Relaxed structures from a DFT study of interstitial H at the I1 stacking fault on (0001) in GaN (P63mc)

They can include metastable forms and reference structures, such as a clean host or a free molecule. Learned potentials proposed many of the starting structures, and made any amorphous part.

A guest at one site (Ga108HN108, charge +1), relaxed in r2SCAN:
217
Lattice="9.551 -5.5143 0 0 11.0286 0 -1.5918 0.9191 23.3344" pbc="T T T"
N 4.779 -2.755 1.948
N 7.963 -2.754 1.949
N 0.003 0.003 1.949
N 6.372 0.002 1.947
N 7.964 2.761 1.948
N 0.003 5.518 1.949
N 3.187 5.519 1.947
N 6.373 5.518 1.948
N 1.595 8.274 1.949
N 3.187 0.003 1.952
N 1.595 2.76 1.952
N 4.78 2.76 1.952
Ga 6.371 -3.673 2.581
Ga 1.594 -0.917 2.58
Ga 4.781 -0.918 2.578
Ga 7.964 -0.917 2.581
Ga 0.002 1.84 2.58
Ga 3.187 1.841 2.58
Ga 6.375 1.839 2.576
Ga 1.595 4.601 2.578
Ga 4.78 4.602 2.576
Ga 7.963 4.598 2.582
Ga 0.004 7.355 2.581
Ga 3.187 7.356 2.581
N 6.373 -3.671 4.54
N 1.595 -0.917 4.539
N 4.784 -0.918 4.536
N 7.965 -0.916 4.54
N 0.003 1.841 4.539
N 3.191 1.843 4.546
N 6.38 1.839 4.534
N 1.596 4.604 4.536
N 4.782 4.607 4.534
N 7.966 4.6 4.542
N 0.006 7.356 4.54
N 3.189 7.357 4.54
Ga 4.796 2.77 5.139
Ga 4.781 -2.756 5.17
Ga 7.963 -2.752 5.17
Ga 0.006 0.004 5.173
Ga 3.191 -0.007 5.154
Ga 6.374 0.002 5.168
Ga 1.589 2.768 5.154
Ga 7.968 2.762 5.169
Ga 0.004 5.52 5.17
Ga 3.188 5.52 5.168
Ga 6.375 5.521 5.169
Ga 1.597 8.273 5.17
N 4.781 -2.754 7.131
N 7.966 -2.752 7.132
N 0.01 0.007 7.137
N 3.195 0.003 7.123
N 6.373 0.003 7.13
N 1.6 2.767 7.123
N 4.812 2.779 7.108
N 7.968 2.763 7.13
N 0.005 5.519 7.131
N 3.188 5.519 7.13
N 6.376 5.52 7.13
N 1.599 8.276 7.132
Ga 3.229 1.865 7.614
Ga 6.373 -3.672 7.762
Ga 1.6 -0.921 7.76
Ga 4.786 -0.92 7.761
Ga 7.966 -0.915 7.765
Ga 0.002 1.847 7.76
Ga 6.385 1.837 7.753
Ga 1.595 4.606 7.761
Ga 4.783 4.612 7.753
Ga 7.966 4.6 7.764
Ga 0.006 7.357 7.762
Ga 3.19 7.357 7.765
H 2.221 1.283 9.349
N 1.605 -0.911 9.729
N 4.8 -0.941 9.723
N 7.961 -0.92 9.722
N 0.013 1.847 9.729
N 3.067 1.772 9.677
N 6.343 1.83 9.715
N 1.584 4.629 9.723
N 4.755 4.579 9.715
N 7.959 4.596 9.722
N 6.369 7.339 9.72
N -0.012 7.362 9.72
N 3.183 7.356 9.723
Ga 7.948 -2.759 10.366
Ga 3.234 -0.13 10.443
Ga 6.377 -0.009 10.372
Ga 4.827 2.788 10.383
Ga 7.955 2.762 10.364
Ga 1.504 2.866 10.443
Ga -0.018 5.536 10.369
Ga 3.18 5.529 10.372
Ga 6.369 5.51 10.364
Ga 4.784 8.246 10.369
Ga 1.584 8.264 10.366
Ga -0.005 11.027 10.375
N 7.952 -2.761 12.317
N 3.183 -0.013 12.349
N 6.363 -0.003 12.319
N 4.748 2.742 12.301
N 1.58 2.764 12.349
N 7.947 2.754 12.313
N -0.008 5.513 12.319
N 3.178 5.513 12.319
N 6.358 5.506 12.313
N 1.584 8.268 12.317
N 4.77 8.266 12.319
N -0.006 11.026 12.32
Ga 6.36 -1.843 12.971
Ga 1.58 0.913 12.977
Ga 4.778 0.909 12.982
Ga 7.953 0.918 12.972
Ga -0.025 3.684 12.99
Ga 3.175 3.685 12.982
Ga 6.361 3.673 12.968
Ga 1.583 6.431 12.971
Ga 4.771 6.429 12.972
Ga 7.95 6.429 12.969
Ga -0.009 9.186 12.969
Ga 3.177 9.166 12.99
N 6.361 -1.84 14.916
N 1.587 0.917 14.917
N 4.771 0.918 14.919
N 7.953 0.917 14.916
N -0.009 3.675 14.926
N 3.18 3.674 14.919
N 6.357 3.671 14.909
N 1.586 6.43 14.916
N 4.77 6.43 14.916
N 7.953 6.43 14.913
N -0.007 9.188 14.913
N 3.178 9.184 14.926
Ga 7.951 -2.762 15.567
Ga 3.178 -0.003 15.566
Ga 6.364 -0.003 15.566
Ga 1.586 2.755 15.566
Ga 4.77 2.755 15.569
Ga 7.952 2.755 15.561
Ga -0.006 5.515 15.568
Ga 3.179 5.514 15.566
Ga 6.361 5.511 15.561
Ga 1.583 8.267 15.567
Ga 4.773 8.267 15.567
Ga -0.007 11.026 15.562
N 7.955 -2.759 17.511
N 3.18 -0.001 17.51
N 6.364 -0.001 17.51
N 1.589 2.756 17.51
N 4.772 2.756 17.511
N 7.955 2.757 17.507
N -0.004 5.514 17.512
N 3.18 5.513 17.51
N 6.364 5.512 17.507
N 1.587 8.27 17.511
N 4.773 8.27 17.512
N -0.003 11.027 17.508
Ga 6.364 -1.839 18.155
Ga 1.588 0.918 18.153
Ga 4.772 0.917 18.154
Ga 7.956 0.919 18.154
Ga -0.004 3.675 18.154
Ga 3.18 3.676 18.155
Ga 6.364 3.675 18.154
Ga 1.589 6.432 18.155
Ga 4.773 6.431 18.154
Ga 7.956 6.431 18.153
Ga -0.004 9.19 18.153
Ga 3.18 9.189 18.153
N 7.958 -4.595 20.101
N 3.182 -1.838 20.101
N 6.366 -1.838 20.103
N 1.59 0.919 20.102
N 4.774 0.919 20.102
N 7.958 0.92 20.102
N -0.001 3.676 20.102
N 3.182 3.676 20.103
N 6.366 3.676 20.102
N 1.591 6.433 20.103
N 4.775 6.433 20.102
N -0.002 9.191 20.101
Ga 4.775 -2.757 20.741
Ga 7.958 -2.757 20.742
Ga -0.001 0 20.741
Ga 3.182 0 20.741
Ga 6.367 0 20.741
Ga 1.591 2.757 20.742
Ga 4.775 2.758 20.742
Ga 7.958 2.758 20.741
Ga -0.001 5.514 20.742
Ga 3.183 5.515 20.742
Ga 6.367 5.515 20.741
Ga 1.591 8.272 20.741
N 4.777 -2.755 22.692
N 7.961 -2.756 22.694
N 0.001 0.002 22.694
N 3.185 0.001 22.693
N 6.369 0.001 22.693
N 1.593 2.759 22.694
N 4.777 2.759 22.694
N 7.961 2.759 22.693
N 0.001 5.516 22.693
N 3.185 5.516 22.694
N 6.369 5.516 22.693
N 1.593 8.273 22.692
Ga 3.185 -1.837 23.328
Ga 6.369 -1.836 23.328
Ga -1.59 0.921 23.328
Ga 1.593 0.921 23.329
Ga 4.777 0.92 23.327
Ga 0.001 3.678 23.329
Ga 3.185 3.678 23.329
Ga 6.37 3.678 23.328
Ga -1.591 6.435 23.328
Ga 1.593 6.436 23.327
Ga 4.778 6.436 23.328
Ga 0.002 9.192 23.328

A guest at one site (Ga108HN108, charge +1), relaxed in r2SCAN:
217
Lattice="9.551 -5.5143 0 0 11.0286 0 -1.5918 0.9191 23.3344" pbc="T T T"
Ga 7.956 -2.76 -0.001
Ga 3.181 -0.003 0
Ga 6.365 -0.003 -0.002
Ga 9.548 -0.003 -0.001
Ga 1.589 2.754 0
Ga 4.773 2.754 0
Ga 7.957 2.754 -0.001
Ga 3.181 5.511 -0.001
Ga 6.365 5.511 -0.001
Ga 9.547 5.511 -0.002
Ga 1.589 8.267 -0.001
Ga 4.773 8.267 -0.001
N 7.955 -2.762 1.954
N 3.181 -0.006 1.957
N 6.366 -0.006 1.953
N 1.589 2.752 1.957
N 4.773 2.752 1.957
N 7.957 2.752 1.954
N -0.003 5.509 1.954
N 3.181 5.509 1.955
N 6.365 5.509 1.954
N 1.589 8.264 1.954
N 4.773 8.264 1.954
N -0.004 11.023 1.953
Ga 4.776 -0.927 2.581
Ga 7.957 -0.925 2.586
Ga -0.005 1.832 2.583
Ga 3.181 1.832 2.586
Ga 6.367 1.832 2.583
Ga 1.589 4.592 2.585
Ga 4.773 4.592 2.585
Ga 7.956 4.589 2.586
Ga -0.003 7.346 2.587
Ga 3.181 7.346 2.588
Ga 6.365 7.346 2.587
Ga 1.586 10.101 2.581
N 4.779 -0.931 4.539
N 7.957 -0.927 4.545
N -0.007 1.829 4.542
N 6.369 1.829 4.542
N 1.589 4.591 4.545
N 4.773 4.591 4.545
N 7.956 4.587 4.545
N -0.003 7.344 4.545
N 3.181 7.343 4.547
N 6.365 7.344 4.545
N 1.583 10.097 4.539
N 3.181 1.828 4.551
Ga 3.181 -0.025 5.145
Ga 7.954 -2.764 5.176
Ga 6.367 -0.008 5.173
Ga 1.579 2.753 5.159
Ga 4.783 2.753 5.159
Ga 7.959 2.75 5.176
Ga -0.005 5.508 5.176
Ga 3.181 5.506 5.179
Ga 6.366 5.508 5.176
Ga 1.588 8.26 5.175
Ga 4.774 8.26 5.175
Ga -0.005 11.021 5.173
N 7.955 -2.765 7.136
N 3.181 -0.044 7.114
N 6.366 -0.007 7.135
N 1.585 2.744 7.128
N 4.776 2.744 7.128
N 7.957 2.75 7.136
N -0.003 5.505 7.137
N 3.181 5.501 7.142
N 6.365 5.505 7.137
N 1.589 8.26 7.135
N 4.773 8.26 7.136
N -0.004 11.022 7.135
Ga 3.181 1.784 7.619
Ga 4.783 -0.935 7.758
Ga 7.957 -0.928 7.77
Ga -0.01 1.829 7.766
Ga 6.371 1.829 7.766
Ga 1.583 4.588 7.765
Ga 4.779 4.588 7.765
Ga 7.956 4.587 7.77
Ga -0.003 7.344 7.767
Ga 3.181 7.343 7.769
Ga 6.364 7.344 7.767
Ga 1.579 10.094 7.758
H 3.182 2.948 9.355
N 1.594 -0.894 9.721
N 4.768 -0.894 9.721
N 7.959 -0.921 9.728
N -0.035 1.827 9.728
N 6.397 1.827 9.728
N 3.181 1.971 9.682
N 1.589 4.579 9.734
N 4.773 4.579 9.734
N 7.954 4.594 9.728
N 0.011 7.357 9.725
N 3.181 7.351 9.727
N 6.351 7.357 9.725
Ga 7.929 -2.753 10.374
Ga 3.181 -0.06 10.388
Ga 6.378 -0.005 10.377
Ga 1.451 2.778 10.448
Ga 4.911 2.778 10.448
Ga 7.984 2.761 10.374
Ga -0.006 5.524 10.371
Ga 3.181 5.518 10.38
Ga 6.368 5.524 10.371
Ga 1.595 8.271 10.369
Ga 4.767 8.271 10.369
Ga -0.017 11.024 10.377
N 7.954 -2.751 12.324
N 4.77 -2.746 12.318
N -0.004 0.005 12.324
N 3.181 0.03 12.306
N 6.365 0.005 12.324
N 7.959 2.764 12.324
N -0.003 5.522 12.322
N 3.181 5.519 12.325
N 6.364 5.522 12.322
N 1.592 8.283 12.318
N 1.578 2.763 12.354
N 4.784 2.763 12.354
Ga 7.955 -4.588 12.977
Ga 3.181 -1.832 12.973
Ga 6.363 -1.833 12.978
Ga 1.578 0.921 12.988
Ga 4.784 0.921 12.988
Ga 7.958 0.927 12.977
Ga -0.022 3.693 12.995
Ga 3.181 3.689 12.982
Ga 6.383 3.693 12.996
Ga 1.589 6.442 12.974
Ga 4.773 6.442 12.974
Ga -0.001 9.195 12.978
N 7.957 -4.59 14.921
N 3.181 -1.828 14.914
N 6.364 -1.833 14.921
N 1.589 0.922 14.924
N 4.772 0.922 14.925
N 7.956 0.924 14.921
N -0.006 3.683 14.931
N 3.181 3.68 14.922
N 6.367 3.683 14.931
N 1.589 6.44 14.919
N 4.772 6.44 14.919
N -0.002 9.195 14.921
Ga 4.772 -2.751 15.567
Ga 7.953 -2.754 15.573
Ga -0.005 0.003 15.571
Ga 3.181 0.005 15.574
Ga 6.367 0.003 15.571
Ga 1.588 2.762 15.571
Ga 4.773 2.762 15.571
Ga 7.959 2.761 15.573
Ga -0.003 5.523 15.572
Ga 3.181 5.521 15.568
Ga 6.364 5.523 15.572
Ga 1.59 8.277 15.567
N 4.771 -2.754 17.512
N 7.956 -2.755 17.517
N -0.003 0.003 17.516
N 3.181 0.003 17.517
N 6.365 0.003 17.516
N 1.589 2.76 17.515
N 4.773 2.76 17.515
N 7.957 2.759 17.517
N -0.002 5.518 17.516
N 3.181 5.517 17.513
N 6.364 5.518 17.516
N 1.59 8.275 17.512
Ga 7.956 -4.593 18.16
Ga 3.181 -1.836 18.159
Ga 6.363 -1.836 18.159
Ga 1.588 0.922 18.16
Ga 4.773 0.922 18.16
Ga 7.957 0.921 18.16
Ga -0.003 3.679 18.159
Ga 3.181 3.679 18.159
Ga 6.365 3.679 18.158
Ga 1.59 6.436 18.158
Ga 4.772 6.436 18.158
Ga -0.002 9.193 18.159
N 6.364 -1.838 20.107
N 1.589 0.919 20.108
N 4.773 0.919 20.108
N 7.956 0.919 20.108
N -0.003 3.676 20.107
N 3.181 3.676 20.107
N 6.364 3.676 20.107
N 1.589 6.433 20.107
N 4.772 6.433 20.106
N 7.957 6.433 20.108
N -0.002 9.19 20.107
N 3.181 9.19 20.107
Ga 7.956 -2.757 20.747
Ga 3.181 0 20.747
Ga 6.365 -0.001 20.747
Ga 1.589 2.757 20.747
Ga 4.773 2.757 20.747
Ga 7.956 2.757 20.746
Ga -0.002 5.514 20.747
Ga 3.181 5.514 20.747
Ga 6.364 5.514 20.746
Ga 1.589 8.271 20.747
Ga 4.773 8.271 20.747
Ga -0.003 11.028 20.747
N 7.956 -2.759 22.699
N 3.181 -0.003 22.699
N 6.365 -0.003 22.698
N 1.589 2.754 22.7
N 4.773 2.755 22.699
N 7.956 2.754 22.698
N -0.003 5.511 22.699
N 3.181 5.511 22.699
N 6.364 5.511 22.698
N 1.589 8.268 22.698
N 4.773 8.268 22.698
N -0.003 11.025 22.699

A guest at one site (Ga108HN108, charge +1), relaxed in r2SCAN:
217
Lattice="9.551 -5.5143 0 0 11.0286 0 -1.5918 0.9191 23.3344" pbc="T T T"
N 1.66 2.6 1.844
H 2.131 3.506 1.829
N 4.794 -2.761 1.942
N 7.967 -2.741 1.944
N 3.202 -0.05 1.938
N 0.006 0.026 1.947
N 6.366 0.01 1.949
N 4.766 2.757 1.948
N 7.94 2.789 1.942
N -0.043 5.562 1.949
N 3.166 5.521 1.962
N 6.353 5.519 1.95
N 1.586 8.275 1.953
Ga 6.374 -3.677 2.594
Ga 1.59 -0.914 2.593
Ga 4.795 -0.934 2.594
Ga 7.938 -0.91 2.605
Ga 3.26 1.739 2.61
Ga 6.369 1.848 2.593
Ga -0.024 1.853 2.6
Ga 4.775 4.592 2.608
Ga 7.953 4.622 2.591
Ga -0.039 7.425 2.597
Ga 3.205 7.403 2.596
Ga 1.531 4.994 2.775
N 6.373 -3.665 4.543
N 1.592 -0.909 4.542
N 4.777 -0.911 4.544
N 3.187 1.841 4.542
N 0.009 1.861 4.534
N 6.368 1.851 4.543
N 7.962 4.612 4.54
N -0.004 7.366 4.547
N 3.186 7.364 4.545
N 7.957 -0.906 4.551
N 1.583 4.635 4.606
N 4.773 4.605 4.552
Ga 4.783 -2.745 5.198
Ga 7.959 -2.744 5.198
Ga 0.003 0.012 5.189
Ga 3.184 -0.001 5.2
Ga 6.361 0.013 5.197
Ga 1.599 2.76 5.19
Ga 4.779 2.766 5.199
Ga 7.953 2.778 5.197
Ga -0.041 5.546 5.244
Ga 3.214 5.542 5.233
Ga 6.372 5.527 5.195
Ga 1.591 8.285 5.198
N 4.776 -2.748 7.141
N 7.961 -2.747 7.14
N 0.001 0.014 7.134
N 3.183 0.009 7.141
N 6.366 0.01 7.141
N 1.594 2.771 7.131
N 4.775 2.767 7.141
N 7.958 2.77 7.141
N 6.367 5.524 7.139
N 1.591 8.281 7.141
N -0.007 5.529 7.166
N 3.187 5.527 7.16
Ga 6.368 -3.668 7.789
Ga 1.59 -0.908 7.788
Ga 4.775 -0.909 7.79
Ga 7.951 -0.912 7.799
Ga 0.002 1.849 7.787
Ga 3.184 1.847 7.788
Ga 6.368 1.848 7.79
Ga 1.592 4.605 7.795
Ga 4.781 4.602 7.796
Ga 7.96 4.608 7.787
Ga -0.002 7.371 7.799
Ga 3.184 7.369 7.798
N 6.367 -3.669 9.734
N 1.591 -0.912 9.733
N 4.775 -0.912 9.735
N 7.957 -0.913 9.741
N 0.001 1.846 9.732
N 3.182 1.845 9.733
N 6.367 1.845 9.735
N 1.591 4.602 9.737
N 4.776 4.601 9.739
N 7.959 4.603 9.733
N -0.001 7.362 9.741
N 3.183 7.361 9.74
Ga 7.959 -2.752 10.379
Ga 4.776 -2.75 10.379
Ga 0 0.007 10.376
Ga 3.182 0.007 10.376
Ga 6.365 0.007 10.38
Ga 1.591 2.763 10.379
Ga 4.775 2.763 10.378
Ga 7.957 2.766 10.379
Ga -0.001 5.521 10.379
Ga 3.184 5.521 10.379
Ga 6.368 5.521 10.378
Ga 1.591 8.28 10.381
N 4.775 -2.754 12.328
N 7.959 -2.755 12.328
N -0.001 0.003 12.326
N 3.182 0.003 12.326
N 6.366 0.003 12.329
N 1.591 2.76 12.327
N 4.774 2.76 12.327
N 7.957 2.761 12.328
N -0.001 5.517 12.328
N 3.182 5.518 12.328
N 6.367 5.517 12.327
N 1.591 8.275 12.329
Ga 7.958 -4.593 12.97
Ga 3.183 -1.835 12.97
Ga 6.367 -1.835 12.97
Ga 1.591 0.921 12.969
Ga 4.774 0.922 12.97
Ga 7.958 0.922 12.97
Ga -0.001 3.679 12.97
Ga 3.182 3.679 12.97
Ga 6.366 3.679 12.97
Ga 1.59 6.436 12.97
Ga 4.774 6.436 12.969
Ga -0.002 9.193 12.97
N 6.366 -1.839 14.921
N 1.591 0.918 14.92
N 4.774 0.918 14.92
N 7.958 0.919 14.921
N -0.002 3.676 14.922
N 3.182 3.676 14.921
N 6.366 3.675 14.92
N 1.59 6.433 14.921
N 4.774 6.432 14.919
N 7.957 6.432 14.921
N -0.002 9.189 14.92
N 3.182 9.189 14.92
Ga 7.957 -2.758 15.556
Ga 3.183 -0.002 15.555
Ga 6.366 0 15.555
Ga 1.59 2.756 15.556
Ga 4.774 2.756 15.555
Ga 7.958 2.756 15.557
Ga -0.002 5.514 15.557
Ga 3.182 5.514 15.556
Ga 6.365 5.513 15.555
Ga 1.59 8.27 15.556
Ga 4.773 8.27 15.555
Ga -0.002 11.026 15.554
N 7.956 -2.762 17.511
N 3.184 -0.006 17.508
N 6.366 -0.003 17.509
N 1.591 2.752 17.511
N 4.775 2.753 17.509
N 7.957 2.753 17.512
N -0.002 5.51 17.513
N 3.181 5.512 17.51
N 6.363 5.509 17.509
N 1.589 8.266 17.511
N 4.772 8.266 17.509
N -0.002 11.022 17.507
Ga 6.362 -1.841 18.137
Ga 1.59 0.91 18.136
Ga 4.773 0.915 18.142
Ga 7.957 0.915 18.143
Ga -0.002 3.671 18.141
Ga 3.185 3.674 18.138
Ga 6.365 3.671 18.143
Ga 1.59 6.429 18.144
Ga 4.773 6.429 18.143
Ga 7.956 6.425 18.136
Ga -0.002 9.185 18.144
Ga 3.181 9.185 18.143
N 6.358 -1.842 20.094
N 1.591 0.902 20.091
N 4.774 0.913 20.1
N 7.957 0.912 20.104
N -0.002 3.664 20.104
N 3.188 3.673 20.094
N 6.366 3.668 20.102
N 1.588 6.426 20.105
N 4.771 6.426 20.102
N 7.955 6.418 20.092
N -0.002 9.182 20.102
N 3.18 9.18 20.101
Ga 7.942 -2.774 20.702
Ga 3.184 -0.011 20.727
Ga 6.364 -0.006 20.73
Ga 1.604 2.738 20.703
Ga 4.775 2.75 20.73
Ga 7.957 2.752 20.732
Ga -0.004 5.507 20.724
Ga 3.181 5.507 20.734
Ga 6.363 5.506 20.73
Ga 1.588 8.265 20.733
Ga 4.771 8.263 20.73
Ga -0.003 11.021 20.728
N 7.93 -2.783 22.661
N 3.189 -0.014 22.686
N 6.367 -0.005 22.693
N 1.612 2.726 22.658
N 7.957 2.749 22.694
N 4.773 2.75 22.691
N -0.007 5.485 22.701
N 3.173 5.508 22.7
N 6.36 5.507 22.69
N 1.586 8.261 22.698
N 4.774 8.263 22.69
N -0.004 11.022 22.69
Ga -0.009 3.606 23.188
Ga 6.361 -1.841 23.317
Ga 1.598 0.896 23.314
Ga 4.773 0.914 23.324
Ga 7.957 0.911 23.313
Ga 3.182 3.666 23.319
Ga 6.361 3.672 23.318
Ga 1.58 6.425 23.316
Ga 4.77 6.427 23.326
Ga 7.951 6.419 23.32
Ga -0.005 9.186 23.325
Ga 3.186 9.18 23.318

A guest at one site (Ga108HN108, charge +1), relaxed in r2SCAN:
217
Lattice="9.551 -5.5143 0 0 11.0286 0 -1.5918 0.9191 23.3344" pbc="T T T"
Ga 4.777 -2.755 0
Ga 7.953 -2.749 0.001
Ga 3.183 -0.008 0.001
Ga 6.367 0.002 0
Ga 9.543 0.005 0.001
Ga 4.784 2.766 0.001
Ga 7.96 2.759 0
Ga 3.194 5.519 0.001
Ga 6.37 5.517 0
Ga 1.593 8.272 0
Ga 0.003 11.021 0.001
H 1.593 2.758 1.2
N 4.777 -2.755 1.949
N 7.96 2.759 1.949
N 7.964 -2.759 1.95
N 0 0.006 1.951
N 3.186 0.006 1.951
N 6.372 0 1.951
N 4.773 2.756 1.951
N 0.006 5.515 1.95
N 3.18 5.515 1.95
N 6.365 5.514 1.951
N 1.593 8.277 1.951
N 1.593 2.759 2.209
Ga 1.593 -0.916 2.604
Ga 4.782 -0.922 2.599
Ga 7.962 -0.918 2.604
Ga 6.375 1.838 2.599
Ga 4.775 4.596 2.604
Ga 7.955 4.592 2.599
Ga 0 7.361 2.599
Ga 3.186 7.361 2.599
Ga 6.362 7.352 2.599
Ga -0.055 1.807 2.661
Ga 3.241 1.807 2.661
Ga 1.593 4.662 2.661
N 6.368 -3.674 4.546
N 4.776 -0.918 4.546
N 6.369 1.84 4.546
N 7.961 4.597 4.546
N 0.001 7.354 4.546
N 3.185 7.354 4.546
N 1.593 -0.916 4.55
N 7.962 -0.918 4.55
N -0.009 1.834 4.586
N 3.195 1.834 4.587
N 1.593 4.609 4.586
N 4.775 4.596 4.55
Ga 4.777 -2.755 5.194
Ga 7.95 -2.752 5.212
Ga 3.187 -0.009 5.212
Ga 6.368 0.002 5.194
Ga 1.593 2.759 5.212
Ga 4.787 2.762 5.212
Ga 7.96 2.759 5.194
Ga -0.007 5.523 5.211
Ga 3.193 5.523 5.211
Ga 6.369 5.517 5.194
Ga 1.593 8.272 5.194
Ga -0.001 11.02 5.211
N 4.777 -2.755 7.142
N 6.368 0.002 7.142
N 7.96 2.759 7.142
N 6.369 5.516 7.142
N 1.593 8.272 7.142
N 7.957 -2.753 7.153
N 3.185 -0.002 7.153
N 1.593 2.759 7.153
N 4.78 2.761 7.153
N -0.002 5.518 7.153
N 3.188 5.518 7.153
N 0.001 11.027 7.153
Ga 6.366 -3.675 7.789
Ga 4.779 -0.919 7.789
Ga 7.957 -0.916 7.793
Ga -0.001 1.839 7.791
Ga 3.186 1.839 7.79
Ga 6.371 1.839 7.789
Ga 1.593 4.599 7.791
Ga 4.78 4.599 7.792
Ga 7.958 4.595 7.789
Ga 0.001 7.356 7.789
Ga 3.185 7.357 7.789
Ga 1.593 10.108 7.792
N 6.368 -3.675 9.737
N 1.593 -0.919 9.74
N 4.778 -0.917 9.737
N 7.96 -0.917 9.74
N 0.001 1.84 9.739
N 3.185 1.84 9.738
N 6.369 1.839 9.737
N 1.593 4.598 9.739
N 4.778 4.598 9.74
N 7.96 4.596 9.737
N 0.001 7.354 9.737
N 3.185 7.355 9.737
Ga 4.777 -2.755 10.373
Ga 7.96 -2.756 10.374
Ga 0.001 0.001 10.374
Ga 3.185 0.002 10.372
Ga 6.369 0.002 10.376
Ga 1.593 2.759 10.374
Ga 4.777 2.759 10.372
Ga 7.96 2.758 10.373
Ga 0.001 5.516 10.374
Ga 3.185 5.517 10.374
Ga 6.369 5.516 10.374
Ga 1.593 8.272 10.374
N 4.778 -2.755 12.326
N 7.961 -2.755 12.329
N 0.001 0.003 12.328
N 3.184 0.002 12.325
N 6.369 0.001 12.329
N 1.592 2.759 12.328
N 4.776 2.759 12.325
N 7.96 2.758 12.326
N 0.001 5.515 12.329
N 3.184 5.516 12.328
N 6.37 5.517 12.327
N 1.593 8.272 12.327
Ga 7.96 -4.592 12.965
Ga 3.185 -1.836 12.96
Ga 6.369 -1.837 12.965
Ga 1.593 0.922 12.964
Ga 4.776 0.921 12.96
Ga 7.961 0.92 12.965
Ga 0.001 3.678 12.967
Ga 3.184 3.677 12.964
Ga 6.368 3.678 12.96
Ga 1.592 6.434 12.965
Ga 4.777 6.435 12.96
Ga 0.001 9.192 12.96
N 7.96 -4.591 14.921
N 3.185 -1.836 14.913
N 6.37 -1.838 14.921
N 1.594 0.923 14.921
N 4.776 0.921 14.912
N 7.963 0.92 14.921
N 0.001 3.678 14.925
N 3.183 3.676 14.921
N 6.368 3.678 14.912
N 1.591 6.434 14.921
N 4.777 6.435 14.912
N 0.001 9.192 14.912
Ga 0.001 -0.001 15.542
Ga 3.188 0 15.543
Ga 6.366 0.003 15.542
Ga 4.779 2.757 15.543
Ga 7.961 2.762 15.543
Ga 3.187 5.517 15.542
Ga 6.366 5.515 15.543
Ga 1.593 8.276 15.543
Ga 4.774 8.271 15.543
Ga 7.961 -2.755 15.555
Ga 1.592 2.759 15.554
Ga 0.001 5.515 15.555
N 7.962 -2.754 17.524
N 3.189 -0.001 17.499
N 6.363 0.005 17.497
N 1.591 2.76 17.524
N 4.781 2.756 17.499
N 7.96 2.764 17.499
N 0.001 5.514 17.524
N 3.19 5.519 17.497
N 6.364 5.513 17.499
N 1.593 8.279 17.499
N 4.772 8.271 17.499
N 0.001 11.024 17.497
Ga 3.185 -1.836 18.135
Ga 6.354 -1.83 18.119
Ga 1.595 0.905 18.118
Ga 4.774 0.922 18.136
Ga 7.947 0.93 18.119
Ga 0.001 3.678 18.147
Ga 3.2 3.685 18.118
Ga 6.368 3.678 18.135
Ga 1.606 6.444 18.118
Ga 4.779 6.437 18.136
Ga 7.959 6.419 18.118
Ga 0.001 9.189 18.136
N 3.185 -1.836 20.093
N 6.342 -1.826 20.075
N 1.598 0.892 20.075
N 4.774 0.922 20.095
N 7.938 0.939 20.075
N 3.212 3.688 20.075
N 6.368 3.678 20.093
N 4.779 6.436 20.095
N 7.956 6.407 20.075
N 1.615 6.453 20.075
N 0.001 9.19 20.095
N 0.001 3.678 20.177
Ga 7.883 -2.8 20.647
Ga 1.67 2.714 20.647
Ga 0.001 5.605 20.647
Ga 3.194 -0.008 20.735
Ga 6.362 0.005 20.731
Ga 4.79 2.756 20.735
Ga 7.956 2.772 20.735
Ga 3.191 5.519 20.731
Ga 6.36 5.506 20.735
Ga 1.597 8.286 20.735
Ga 4.764 8.271 20.735
Ga 0.001 11.023 20.731
N 7.924 -2.776 22.635
N 1.629 2.738 22.635
Ga 0.001 3.678 22.624
N 0.001 5.558 22.635
N 4.778 -2.755 22.69
N 0.001 0.005 22.686
N 3.184 0.003 22.69
N 6.371 0 22.686
N 4.775 2.76 22.69
N 7.96 2.757 22.69
N 3.182 5.515 22.686
N 6.37 5.517 22.69
N 1.593 8.272 22.69
